Relaxed point defects in Y2Mn2O7 (Fd-3m)

Each is one defect in a periodic cell, named by the atoms that it adds and removes. Nearby atoms may have rearranged, and its site needn't be the most stable one. Unless it was free, the lattice is the bulk crystal's, which may come from another functional.

One O vacancy (Mn24O83Y24, net moment 74 μB), relaxed in HSE06:
131
Lattice="9.8683 -4.9342 4.9342 9.8683 4.9342 -4.9342 -4.9342 4.9342 9.8683" pbc="T T T"
O 11.099 4.175 -3.715
Mn 4.927 2.445 -2.441
Y 9.877 2.469 -2.436
O 13.55 1.737 -1.264
O 11.468 3.62 -1.153
O 5.691 3.679 -1.212
O 8.606 3.695 -1.228
O 3.755 1.615 -1.12
O 11.11 1.192 -0.753
Y 14.781 0.011 0.013
Y 7.388 2.465 0.002
Mn 12.309 2.455 0.012
Mn 4.927 4.909 0.022
Y 9.877 4.903 -0.002
O 13.55 3.731 0.73
O 3.755 3.587 0.852
O 11.109 -0.755 1.191
O 6.098 1.233 1.235
O 9.094 1.235 1.232
O 13.14 1.233 1.234
O 16.036 1.234 1.233
O 6.202 4.187 1.244
O 8.166 6.172 1.231
O 11.11 3.221 1.275
O 3.759 -1.118 1.614
O 13.543 -1.268 1.74
O 8.639 3.709 1.709
Mn 4.934 -2.441 2.446
Y 9.867 -2.447 2.459
Mn 2.45 -0.039 2.506
Y 7.394 0.003 2.464
Mn 12.305 0.009 2.458
Y 17.263 0 2.467
Mn 9.869 2.476 2.477
Y 14.781 2.454 2.456
Y 2.465 4.899 2.45
Mn 7.428 4.962 2.474
Mn 4.934 7.399 2.472
Y 5.129 2.586 2.587
O 1.231 1.248 3.227
O 11.109 1.276 3.222
O 6.175 6.177 3.236
O 11.461 -1.152 3.619
O 3.759 0.853 3.585
O 5.697 -1.216 3.683
O 8.611 -1.228 3.695
O 13.543 0.727 3.735
O -1.247 1.695 3.7
O 8.642 1.709 3.713
O 0.76 3.704 3.703
O 3.725 3.728 3.719
O 6.686 3.736 3.735
O 10.63 3.708 3.715
O 13.57 3.694 3.7
O 8.655 5.71 3.693
O 3.699 6.651 3.71
O 5.694 8.632 3.697
O 11.097 -3.714 4.169
O 6.207 1.245 4.188
O 16.009 1.226 4.175
Y 7.398 -2.466 4.933
Mn 12.315 -2.424 4.891
Mn 4.934 0.021 4.908
Y 9.867 0.008 4.914
Y 2.477 2.452 4.895
Y 12.336 2.465 4.941
Mn 17.259 2.464 4.925
Mn 0 4.93 4.936
Mn 9.881 4.944 4.935
Y 7.411 7.441 4.95
Mn 7.433 2.475 4.967
Y 4.906 4.996 4.961
O -1.235 3.691 5.685
O 8.653 3.709 5.716
O 3.687 8.635 5.706
O 1.248 1.221 6.145
O 4.172 1.25 6.134
O 9.098 -3.697 6.164
O 11.097 -1.701 6.181
O 6.148 -0.754 6.159
O 8.171 1.245 6.184
O 11.102 1.228 6.17
O 14.032 1.207 6.183
O 6.179 3.237 6.172
O 16.03 3.227 6.164
O 1.24 4.165 6.158
O 11.101 4.176 6.174
O 3.231 6.171 6.164
O 6.182 6.19 6.18
O 9.106 6.202 6.151
O 8.623 -1.23 6.631
O 3.721 3.708 6.625
O 13.565 3.694 6.644
Y -0.028 2.44 7.34
Mn 9.858 -2.463 7.403
Y 2.479 0.004 7.398
Mn 7.396 -0.002 7.398
Mn 4.947 2.467 7.391
Y 9.884 2.461 7.421
Mn 2.494 4.927 7.374
Y 7.413 4.938 7.397
Mn 12.331 4.937 7.404
Y -2.469 4.951 7.437
O 1.268 6.158 8.149
O 6.167 1.227 8.159
O 11.082 6.177 8.155
O 6.635 -1.244 8.625
O 8.631 0.757 8.641
O 3.719 1.685 8.626
O -1.209 3.682 8.608
O 1.751 3.666 8.599
O 5.696 3.686 8.628
O 8.636 3.701 8.641
O 11.569 3.711 8.645
O 3.705 5.692 8.626
O 1.245 1.229 9.099
O 11.096 1.238 9.109
Y 0.195 4.815 9.749
Y 4.949 -0.02 9.874
Mn 2.499 2.434 9.861
Y 7.402 2.46 9.871
Mn 12.325 2.477 9.872
Mn 4.935 4.925 9.86
Mn 14.792 4.933 9.864
O 3.708 3.688 10.626
O 3.236 1.217 11.09
O 6.168 1.231 11.108
O 9.098 1.218 11.128
O 1.273 3.214 11.091
O 11.075 3.226 11.109
O 3.689 0.77 13.566
